Relaxed surfaces of W7N39Ti30 (P-31m)

Miller indices refer to the conventional cell with roughly a = 5.1 Å, c = 32.4 Å. A slab's termination, or an adsorbate's site, needn't be the most stable one. Unless it was free, the lattice is the bulk crystal's, which may come from another functional.

A (0001) slab with N18Ti6W7 beyond the crystal's formula (N57Ti36W14), relaxed in r2SCAN:
107
Lattice="5.1274 0 0 -2.5637 4.4405 0 0 0 59.8188" pbc="T T F"
N 1.709 0 7.611
N -0.854 1.48 7.611
N 1.709 2.96 7.611
Ti 0 0 8.386
Ti 2.564 1.48 8.378
Ti 0 2.96 8.378
N 3.429 0 9.945
N 0.849 1.471 9.945
N -1.714 2.969 9.945
W 1.733 0 11.234
W -0.866 1.501 11.234
W 1.697 2.94 11.234
N 3.479 0 12.479
N 0.824 1.428 12.479
N -1.739 3.013 12.479
W 0 0 13.688
N 1.646 0 14.953
N -0.823 1.425 14.953
N 1.741 3.015 14.953
W 3.393 0 16.192
W 0.867 1.502 16.192
W -1.696 2.938 16.192
N 1.698 0 17.502
N -0.849 1.47 17.502
N 1.715 2.97 17.502
Ti 0 0 18.914
Ti 2.564 1.48 18.926
Ti 0 2.96 18.926
N 3.419 0 20.055
N 0.854 1.479 20.055
N -1.71 2.961 20.055
Ti 1.709 0 21.27
Ti -0.854 1.48 21.27
Ti 1.709 2.961 21.27
N 0 0 22.53
N 2.564 1.48 22.53
N 0 2.96 22.53
Ti 3.419 0 23.777
Ti 0.854 1.48 23.777
Ti -1.709 2.961 23.777
N 1.708 0 24.987
N -0.854 1.479 24.987
N 1.71 2.961 24.987
Ti 0 0 26.21
Ti 2.564 1.48 26.207
Ti 0 2.96 26.207
N 3.418 0 27.451
N 0.855 1.48 27.451
N -1.709 2.96 27.451
Ti 1.711 0 28.689
Ti -0.855 1.482 28.689
Ti 1.708 2.959 28.689
N 0 0 29.909
N 2.564 1.48 29.909
N 0 2.96 29.909
Ti 3.417 0 31.13
Ti 0.855 1.482 31.13
Ti -1.708 2.959 31.13
N 1.709 0 32.368
N -0.855 1.48 32.368
N 1.709 2.96 32.368
Ti 0 0 33.609
Ti 2.564 1.48 33.612
Ti 0 2.96 33.612
N 3.419 0 34.832
N 0.854 1.479 34.832
N -1.71 2.961 34.832
Ti 1.709 0 36.042
Ti -0.854 1.48 36.042
Ti 1.709 2.961 36.042
N 0 0 37.289
N 2.564 1.48 37.289
N 0 2.96 37.289
Ti 3.419 0 38.549
Ti 0.854 1.48 38.549
Ti -1.709 2.961 38.549
N 1.708 0 39.764
N -0.854 1.479 39.764
N 1.71 2.961 39.764
Ti 0 0 40.905
Ti 2.564 1.48 40.893
Ti 0 2.96 40.893
N 3.429 0 42.317
N 0.849 1.47 42.317
N -1.715 2.97 42.317
W 1.735 0 43.626
W -0.867 1.502 43.626
W 1.696 2.938 43.626
N 3.482 0 44.866
N 0.823 1.425 44.866
N -1.741 3.015 44.866
W 0 0 46.131
N 1.649 0 47.34
N -0.824 1.428 47.34
N 1.739 3.013 47.34
W 3.395 0 48.585
W 0.866 1.501 48.585
W -1.697 2.94 48.585
N 1.699 0 49.874
N -0.849 1.471 49.874
N 1.714 2.969 49.874
Ti 0 0 51.433
Ti 2.564 1.48 51.441
Ti 0 2.96 51.441
N 3.418 0 52.208
N 0.854 1.48 52.208
N -1.709 2.96 52.208

A (0001) slab with N39Ti30W6 beyond the crystal's formula (N78Ti60W13), relaxed in r2SCAN:
151
Lattice="5.1274 0 0 -2.5637 4.4405 0 0 0 77.0564" pbc="T T F"
N 1.709 0 7.522
N -0.855 1.48 7.522
N 1.709 2.96 7.522
W 3.419 0 8.599
W 0.854 1.48 8.599
W -1.709 2.961 8.599
N 1.709 0 9.999
N -0.855 1.48 9.999
N 1.709 2.96 9.999
Ti 0 0 11.294
Ti 2.564 1.48 11.294
Ti 0 2.96 11.294
N 3.419 0 12.468
N 0.854 1.48 12.468
N -1.709 2.961 12.468
Ti 1.709 0 13.693
Ti -0.855 1.48 13.693
Ti 1.709 2.96 13.693
N 0 0 14.946
N 2.564 1.48 14.946
N 0 2.96 14.946
Ti 3.418 0 16.181
Ti 0.855 1.48 16.181
Ti -1.709 2.96 16.181
N 1.709 0 17.4
N -0.854 1.48 17.4
N 1.709 2.96 17.4
Ti 0 0 18.624
Ti 2.564 1.48 18.624
Ti 0 2.96 18.624
N 3.418 0 19.865
N 0.855 1.48 19.865
N -1.709 2.96 19.865
Ti 1.709 0 21.102
Ti -0.855 1.48 21.102
Ti 1.709 2.96 21.102
N 0 0 22.325
N 2.564 1.48 22.324
N 0 2.96 22.324
Ti 3.418 0 23.547
Ti 0.855 1.481 23.547
Ti -1.709 2.96 23.547
N 1.709 0 24.785
N -0.855 1.48 24.785
N 1.709 2.96 24.785
Ti 0 0 26.026
Ti 2.564 1.48 26.028
Ti 0 2.96 26.028
N 3.419 0 27.25
N 0.854 1.48 27.25
N -1.709 2.961 27.25
Ti 1.709 0 28.461
Ti -0.855 1.48 28.461
Ti 1.709 2.96 28.461
N 0 0 29.708
N 2.564 1.48 29.708
N 0 2.96 29.708
Ti 3.419 0 30.969
Ti 0.854 1.48 30.969
Ti -1.709 2.961 30.969
N 1.709 0 32.184
N -0.854 1.48 32.184
N 1.709 2.961 32.184
Ti 0 0 33.326
Ti 2.564 1.48 33.315
Ti 0 2.96 33.315
N 3.43 0 34.737
N 0.849 1.47 34.737
N -1.715 2.971 34.737
W 1.735 0 36.05
W -0.868 1.503 36.05
W 1.696 2.938 36.05
N 3.473 0 37.289
N 0.827 1.433 37.289
N -1.736 3.008 37.289
W 0 0 38.528
N 1.654 0 39.767
N -0.827 1.433 39.767
N 1.736 3.008 39.767
W 3.392 0 41.006
W 0.868 1.503 41.006
W -1.696 2.938 41.006
N 1.697 0 42.319
N -0.849 1.47 42.319
N 1.715 2.971 42.319
Ti 0 0 43.73
Ti 2.564 1.48 43.742
Ti 0 2.96 43.742
N 3.419 0 44.872
N 0.854 1.48 44.872
N -1.709 2.961 44.872
Ti 1.708 0 46.088
Ti -0.854 1.48 46.088
Ti 1.709 2.961 46.088
N 0 0 47.349
N 2.564 1.48 47.349
N 0 2.96 47.349
Ti 3.418 0 48.596
Ti 0.855 1.48 48.596
Ti -1.709 2.96 48.596
N 1.709 0 49.807
N -0.854 1.48 49.807
N 1.709 2.961 49.807
Ti 0 0 51.03
Ti 2.564 1.48 51.028
Ti 0 2.96 51.028
N 3.418 0 52.271
N 0.855 1.48 52.271
N -1.709 2.96 52.271
Ti 1.71 0 53.51
Ti -0.855 1.481 53.51
Ti 1.709 2.96 53.51
N 0 0 54.732
N 2.564 1.48 54.732
N 0 2.96 54.732
Ti 3.418 0 55.954
Ti 0.855 1.48 55.954
Ti -1.709 2.96 55.954
N 1.709 0 57.192
N -0.855 1.48 57.192
N 1.709 2.96 57.192
Ti 0 0 58.432
Ti 2.564 1.48 58.432
Ti 0 2.96 58.432
N 3.418 0 59.656
N 0.854 1.48 59.656
N -1.709 2.96 59.656
Ti 1.709 0 60.875
Ti -0.855 1.48 60.875
Ti 1.709 2.96 60.875
N 0 0 62.111
N 2.564 1.48 62.111
N 0 2.96 62.111
Ti 3.418 0 63.363
Ti 0.855 1.48 63.363
Ti -1.709 2.96 63.363
N 1.709 0 64.588
N -0.854 1.48 64.588
N 1.709 2.961 64.588
Ti 0 0 65.763
Ti 2.564 1.48 65.762
Ti 0 2.96 65.762
N 3.418 0 67.057
N 0.855 1.48 67.057
N -1.709 2.96 67.057
W 1.709 0 68.457
W -0.854 1.48 68.457
W 1.709 2.961 68.457
N 3.418 0 69.534
N 0.855 1.48 69.534
N -1.709 2.96 69.534

A (0001) slab with N2 beyond the crystal's formula (N80Ti60W14), relaxed in r2SCAN:
154
Lattice="5.1274 0 0 0 8.8809 0 0 0 49.609" pbc="T T F"
N 0.01 0 7.09
W 0.006 0 8.763
N 4.287 1.461 9.848
N 4.287 7.42 9.848
N 1.674 0 9.885
N 1.706 2.955 9.973
N 4.281 4.44 9.956
N 1.706 5.926 9.973
W 3.406 2.977 11.035
W 3.406 5.904 11.035
W 3.387 0 11.117
W 0.866 1.511 11.142
W 0.861 4.44 11.061
W 0.866 7.369 11.142
N 1.681 0 12.437
N 4.251 1.493 12.409
N 4.286 4.44 12.448
N 4.251 7.388 12.409
N 1.727 2.978 12.465
N 1.727 5.903 12.465
Ti 5.122 0 13.788
Ti 2.572 1.486 13.798
Ti 5.116 2.972 13.79
Ti 2.553 4.44 13.79
Ti 5.116 5.908 13.79
Ti 2.572 7.395 13.798
N 3.417 0 14.942
N 0.849 1.48 14.937
N 3.417 2.96 14.948
N 0.85 4.44 14.95
N 3.417 5.921 14.948
N 0.849 7.401 14.937
Ti 1.712 0 16.163
Ti 4.269 1.475 16.169
Ti 1.705 2.96 16.167
Ti 4.265 4.44 16.168
Ti 1.705 5.921 16.167
Ti 4.269 7.406 16.169
N 5.125 0 17.423
N 2.561 1.481 17.424
N 5.124 2.96 17.422
N 2.56 4.44 17.425
N 5.124 5.921 17.422
N 2.561 7.4 17.424
Ti 3.413 0 18.669
Ti 0.853 1.479 18.666
Ti 3.417 2.961 18.667
Ti 0.853 4.44 18.669
Ti 3.417 5.92 18.667
Ti 0.853 7.402 18.666
N 1.707 0 19.881
N 4.271 1.48 19.88
N 1.707 2.96 19.88
N 4.271 4.44 19.879
N 1.707 5.921 19.88
N 4.271 7.401 19.88
Ti 0 0 21.101
Ti 2.562 1.48 21.101
Ti 5.125 2.961 21.103
Ti 2.563 4.44 21.103
Ti 5.125 5.92 21.103
Ti 2.562 7.4 21.101
N 3.418 0 22.343
N 0.853 1.48 22.344
N 3.417 2.96 22.344
N 0.853 4.44 22.344
N 3.417 5.921 22.344
N 0.853 7.401 22.344
Ti 1.709 0 23.583
Ti 4.273 1.48 23.583
Ti 1.709 2.961 23.584
Ti 4.273 4.44 23.584
Ti 1.709 5.92 23.584
Ti 4.273 7.401 23.583
N 0 0 24.804
N 2.564 1.48 24.805
N 0 2.96 24.804
N 2.564 4.44 24.805
N 0 5.921 24.804
N 2.564 7.401 24.805
Ti 3.418 0 26.025
Ti 0.855 1.48 26.025
Ti 3.418 2.96 26.026
Ti 0.855 4.44 26.026
Ti 3.418 5.921 26.026
Ti 0.855 7.401 26.025
N 1.71 0 27.265
N 4.274 1.48 27.264
N 1.71 2.96 27.265
N 4.273 4.44 27.266
N 1.71 5.921 27.265
N 4.274 7.401 27.264
Ti 0.001 0 28.506
Ti 2.567 1.48 28.506
Ti 0.002 2.96 28.507
Ti 2.564 4.44 28.508
Ti 0.002 5.921 28.507
Ti 2.567 7.401 28.506
N 3.421 0 29.73
N 0.857 1.48 29.729
N 3.42 2.96 29.729
N 0.857 4.44 29.728
N 3.42 5.921 29.729
N 0.857 7.4 29.729
Ti 1.711 0 30.94
Ti 4.275 1.48 30.942
Ti 1.711 2.961 30.943
Ti 4.278 4.44 30.94
Ti 1.711 5.92 30.943
Ti 4.275 7.401 30.942
N 0.004 0 32.184
N 2.567 1.48 32.187
N 0.003 2.96 32.185
N 2.566 4.44 32.186
N 0.003 5.921 32.185
N 2.567 7.401 32.187
Ti 3.426 0 33.441
Ti 0.859 1.481 33.442
Ti 3.423 2.965 33.44
Ti 0.852 4.44 33.446
Ti 3.423 5.916 33.44
Ti 0.859 7.4 33.442
N 1.714 0 34.659
N 4.274 1.481 34.661
N 1.715 2.961 34.672
N 4.274 4.44 34.667
N 1.715 5.92 34.672
N 4.274 7.4 34.661
Ti 0.01 0 35.819
Ti 2.575 1.468 35.819
Ti 5.119 2.955 35.811
Ti 2.569 4.44 35.821
Ti 5.119 5.926 35.811
Ti 2.575 7.413 35.819
N 0.837 1.462 37.144
N 0.837 7.419 37.144
N 3.405 0 37.161
N 3.44 2.948 37.2
N 0.883 4.44 37.172
N 3.44 5.933 37.2
W 1.702 0 38.547
W 1.698 2.929 38.467
W 4.304 4.44 38.492
W 1.698 5.952 38.467
W 4.285 1.463 38.574
W 4.285 7.418 38.574
N 0.858 1.486 39.635
N 0.858 7.395 39.635
N 3.41 0 39.653
N 0.889 4.44 39.724
N 3.405 2.979 39.761
N 3.405 5.902 39.761
W 2.557 4.44 40.846
N 2.554 4.44 42.519

A (0001) slab with N37Ti30W5 beyond the crystal's formula (N154Ti120W26), relaxed in r2SCAN:
300
Lattice="5.1274 0 0 0 8.8809 0 0 0 77.0564" pbc="T T F"
N 1.694 0.035 7.528
N 4.289 1.502 7.536
N 4.289 4.418 7.536
N 1.694 5.886 7.528
N 4.263 7.4 7.519
W 3.408 0.008 8.615
W 0.837 1.433 8.625
W 3.494 2.96 8.625
W 0.838 4.487 8.626
W 3.408 5.912 8.614
W 0.832 7.4 8.596
N 1.714 2.96 9.909
N 4.27 1.476 10.023
N 4.27 4.444 10.023
N 1.707 5.931 10.01
N 4.271 7.4 9.992
N 1.707 8.869 10.01
Ti 2.558 1.49 11.283
Ti 0.02 2.96 11.29
Ti 2.558 4.429 11.284
Ti 5.121 5.925 11.323
Ti 2.559 7.4 11.305
Ti 5.122 8.875 11.324
N 3.411 0.002 12.472
N 0.857 1.481 12.465
N 3.424 2.96 12.457
N 0.857 4.438 12.465
N 3.411 5.917 12.472
N 0.849 7.4 12.48
Ti 4.274 1.48 13.691
Ti 1.707 2.96 13.696
Ti 4.274 4.439 13.691
Ti 1.705 5.921 13.693
Ti 4.269 7.4 13.711
Ti 1.706 8.88 13.693
N 5.125 0 14.949
N 2.563 1.481 14.947
N -0.001 2.96 14.947
N 2.563 4.439 14.947
N 5.125 5.92 14.949
N 2.561 7.4 14.951
Ti 3.418 0.002 16.188
Ti 0.852 1.479 16.185
Ti 3.42 2.96 16.186
Ti 0.852 4.441 16.185
Ti 3.418 5.917 16.188
Ti 0.856 7.4 16.187
N 1.708 0 17.404
N 4.272 1.48 17.403
N 1.71 2.96 17.401
N 4.272 4.44 17.403
N 1.708 5.92 17.404
N 4.271 7.4 17.403
Ti 5.126 0 18.627
Ti 2.563 1.479 18.626
Ti 5.126 2.96 18.624
Ti 2.563 4.441 18.626
Ti 5.126 5.92 18.627
Ti 2.561 7.4 18.628
N 3.418 0 19.867
N 0.854 1.48 19.867
N 3.417 2.96 19.867
N 0.854 4.44 19.867
N 3.417 5.92 19.867
N 0.853 7.4 19.868
Ti 1.71 -0.001 21.106
Ti 4.272 1.48 21.106
Ti 1.708 2.96 21.106
Ti 4.272 4.44 21.106
Ti 1.709 5.92 21.106
Ti 4.273 7.4 21.104
N 5.127 0 22.328
N 2.563 1.48 22.327
N 0 2.96 22.327
N 2.563 4.44 22.327
N 5.127 5.92 22.327
N 2.563 7.4 22.327
Ti 3.416 -0.001 23.548
Ti 0.854 1.48 23.548
Ti 3.418 2.959 23.548
Ti 0.853 4.44 23.548
Ti 3.417 5.921 23.548
Ti 0.853 7.4 23.549
N 1.709 -0.001 24.787
N 4.272 1.48 24.787
N 1.709 2.96 24.787
N 4.272 4.44 24.787
N 1.709 5.92 24.787
N 4.272 7.4 24.788
Ti 0 -0.001 26.029
Ti 2.564 1.48 26.031
Ti 0 2.96 26.031
Ti 2.563 4.44 26.029
Ti 0 5.92 26.03
Ti 2.564 7.4 26.031
N 3.418 0 27.251
N 0.854 1.479 27.252
N 3.418 2.96 27.252
N 0.855 4.44 27.252
N 3.418 5.92 27.251
N 0.854 7.401 27.251
Ti 1.708 0 28.462
Ti 4.272 1.48 28.462
Ti 1.709 2.96 28.462
Ti 4.272 4.44 28.462
Ti 1.708 5.92 28.462
Ti 4.272 7.401 28.462
N 0 0 29.709
N 2.564 1.48 29.709
N 0 2.96 29.709
N 2.564 4.44 29.709
N 0 5.92 29.709
N 2.563 7.4 29.709
Ti 3.419 0 30.97
Ti 0.854 1.479 30.97
Ti 3.418 2.961 30.97
Ti 0.855 4.44 30.97
Ti 3.418 5.92 30.97
Ti 0.854 7.401 30.97
N 1.709 0 32.185
N 4.273 1.479 32.185
N 1.709 2.961 32.185
N 4.272 4.44 32.186
N 1.709 5.92 32.185
N 4.273 7.401 32.185
Ti 0 0 33.327
Ti 2.563 1.48 33.315
Ti 0 2.96 33.315
Ti 2.563 4.44 33.327
Ti 0 5.92 33.315
Ti 2.563 7.4 33.315
N 3.43 0 34.739
N 0.849 1.469 34.738
N 3.413 2.97 34.738
N 0.867 4.44 34.739
N 3.413 5.91 34.738
N 0.849 7.411 34.738
W 1.735 0 36.05
W 4.26 1.503 36.051
W 1.696 2.937 36.051
W 4.299 4.44 36.05
W 1.696 5.943 36.051
W 4.26 7.378 36.051
N 3.473 0 37.29
N 0.827 1.433 37.29
N 3.391 3.008 37.29
N 0.91 4.44 37.29
N 3.391 5.873 37.29
N 0.827 7.448 37.29
W 0 0 38.528
W 2.564 4.44 38.528
N 1.654 0 39.766
N 4.3 1.433 39.767
N 1.736 3.008 39.767
N 4.218 4.441 39.766
N 1.736 5.873 39.767
N 4.3 7.448 39.767
W 3.392 0 41.006
W 0.867 1.503 41.006
W 3.431 2.938 41.006
W 0.828 4.441 41.006
W 3.431 5.944 41.006
W 0.867 7.378 41.006
N 1.697 0 42.318
N 4.278 1.47 42.318
N 1.715 2.971 42.318
N 4.261 4.441 42.318
N 1.715 5.911 42.318
N 4.278 7.412 42.318
Ti 0 0 43.73
Ti 2.564 1.48 43.741
Ti 0 2.96 43.741
Ti 2.564 4.441 43.73
Ti 0 5.921 43.741
Ti 2.564 7.401 43.741
N 3.419 0 44.871
N 0.854 1.48 44.871
N 3.418 2.961 44.871
N 0.855 4.441 44.871
N 3.418 5.92 44.871
N 0.854 7.402 44.871
Ti 1.708 0 46.086
Ti 4.273 1.48 46.086
Ti 1.709 2.961 46.086
Ti 4.272 4.441 46.086
Ti 1.71 5.92 46.086
Ti 4.273 7.402 46.086
N 0 0 47.347
N 2.564 1.481 47.347
N 0 2.961 47.347
N 2.564 4.441 47.347
N 0 5.921 47.347
N 2.564 7.401 47.347
Ti 3.419 0 48.595
Ti 0.855 1.48 48.595
Ti 3.419 2.961 48.595
Ti 0.855 4.441 48.595
Ti 3.419 5.921 48.595
Ti 0.855 7.401 48.595
N 1.709 0 49.805
N 4.273 1.48 49.805
N 1.71 2.961 49.805
N 4.273 4.441 49.805
N 1.71 5.921 49.805
N 4.274 7.402 49.805
Ti 0 0.001 51.027
Ti 2.564 1.481 51.026
Ti 0 2.961 51.026
Ti 2.564 4.441 51.027
Ti 0 5.921 51.025
Ti 2.564 7.401 51.026
N 3.419 0.001 52.269
N 0.855 1.481 52.269
N 3.419 2.961 52.269
N 0.855 4.441 52.269
N 3.419 5.921 52.269
N 0.855 7.401 52.269
Ti 1.711 0.001 53.508
Ti 4.274 1.481 53.508
Ti 1.71 2.96 53.508
Ti 4.274 4.441 53.508
Ti 1.709 5.922 53.508
Ti 4.273 7.401 53.508
N 0.001 0 54.729
N 2.564 1.481 54.73
N 0.001 2.961 54.729
N 2.564 4.441 54.729
N 0 5.921 54.73
N 2.564 7.401 54.73
Ti 3.418 0.001 55.951
Ti 0.854 1.481 55.952
Ti 3.418 2.961 55.95
Ti 0.855 4.441 55.951
Ti 3.419 5.921 55.951
Ti 0.855 7.401 55.951
N 1.71 0 57.189
N 4.274 1.481 57.189
N 1.71 2.961 57.189
N 4.273 4.441 57.189
N 1.71 5.921 57.189
N 4.273 7.401 57.189
Ti 0.001 0 58.43
Ti 2.566 1.481 58.428
Ti 0.001 2.961 58.429
Ti 2.564 4.44 58.43
Ti 0.001 5.921 58.432
Ti 2.564 7.402 58.43
N 3.42 0 59.653
N 0.857 1.481 59.653
N 3.42 2.961 59.653
N 0.855 4.441 59.653
N 3.418 5.921 59.656
N 0.855 7.401 59.653
Ti 4.272 1.481 60.869
Ti 1.709 2.964 60.868
Ti 4.275 4.44 60.871
Ti 1.707 5.921 60.87
Ti 4.275 7.402 60.871
Ti 1.709 8.878 60.868
N 0.002 0 62.107
N 2.566 1.481 62.106
N 0.002 2.961 62.107
N 2.565 4.442 62.11
N 0.001 5.921 62.109
N 2.565 7.4 62.11
Ti 0.859 1.481 63.345
Ti 3.422 0.001 63.363
Ti 3.422 2.96 63.363
Ti 0.853 4.441 63.366
Ti 3.42 5.921 63.36
Ti 0.853 7.401 63.366
N 4.278 1.481 64.576
N 1.717 2.964 64.585
N 4.27 4.443 64.591
N 1.703 5.921 64.599
N 4.27 7.4 64.591
N 1.717 8.879 64.585
Ti 0.006 0.006 65.733
Ti 0.006 2.956 65.733
Ti 2.569 1.481 65.751
Ti 2.57 4.452 65.772
Ti 5.107 5.921 65.767
Ti 2.569 7.391 65.773
N 3.42 0.012 67.046
N 3.42 2.95 67.046
N 0.857 4.437 67.033
N 0.858 7.405 67.033
N 0.856 1.481 67.064
N 3.414 5.921 67.147
W 1.719 2.969 68.442
W 4.29 4.394 68.431
W 1.633 5.921 68.431
W 4.29 7.448 68.431
W 1.719 8.873 68.442
W 4.295 1.481 68.461
N 0.865 1.481 69.537
N 3.434 2.995 69.528
N 0.839 4.463 69.521
N 0.839 7.379 69.521
N 3.434 8.846 69.529
